Relaxed crystal structures

Ge4TeSe3 (Pmn21), relaxed in r2SCAN+rVV10:
{"group": "Pmn2_1", "cell": {"a": 11.419, "b": 5.81, "c": 5.829}, "sites": [["Ge", "2a", 0, 0.2112, 0], ["Ge", "2a", 0, 0.7552, 0.4689], ["Ge", "4b", 0.2448, 0.7135, 0.9695], ["Te", "2a", 0, 0.2441, 0.5241], ["Se", "2a", 0, 0.7606, 0.029], ["Se", "4b", 0.2495, 0.2696, 0.0255]]}

Ge4Te3Se (R3m), relaxed in r2SCAN+rVV10:
{"group": "R3m", "cell": {"a": 8.245, "c": 10.792}, "sites": [["Ge", "3a", 0, 0, 0], ["Ge", "9b", 0.1573, 0.8427, 0.3335], ["Te", "9b", 0.1663, 0.8337, 0.8019], ["Se", "3a", 0, 0, 0.4558]]}

Ge2Te2Se (Cmc21), relaxed in r2SCAN+rVV10:
{"group": "Cmc2_1", "cell": {"a": 3.947, "b": 23.188, "c": 5.732}, "sites": [["Ge", "4a", 0, 0.1091, 0], ["Ge", "4a", 0, 0.3088, 0.0511], ["Te", "4a", 0, 0.296, 0.5652], ["Te", "4a", 0, 0.4812, 0.4956], ["Se", "4a", 0, 0.1163, 0.5614]]}

GeTe3 (Pmm2), relaxed in r2SCAN+rVV10:
{"group": "Pmm2", "cell": {"a": 4.144, "b": 6.179, "c": 4.717}, "sites": [["Ge", "1a", 0, 0, 0], ["Te", "1b", 0, 0.5, 0.0441], ["Te", "1c", 0.5, 0, 0.5962], ["Te", "1d", 0.5, 0.5, 0.5515]]}
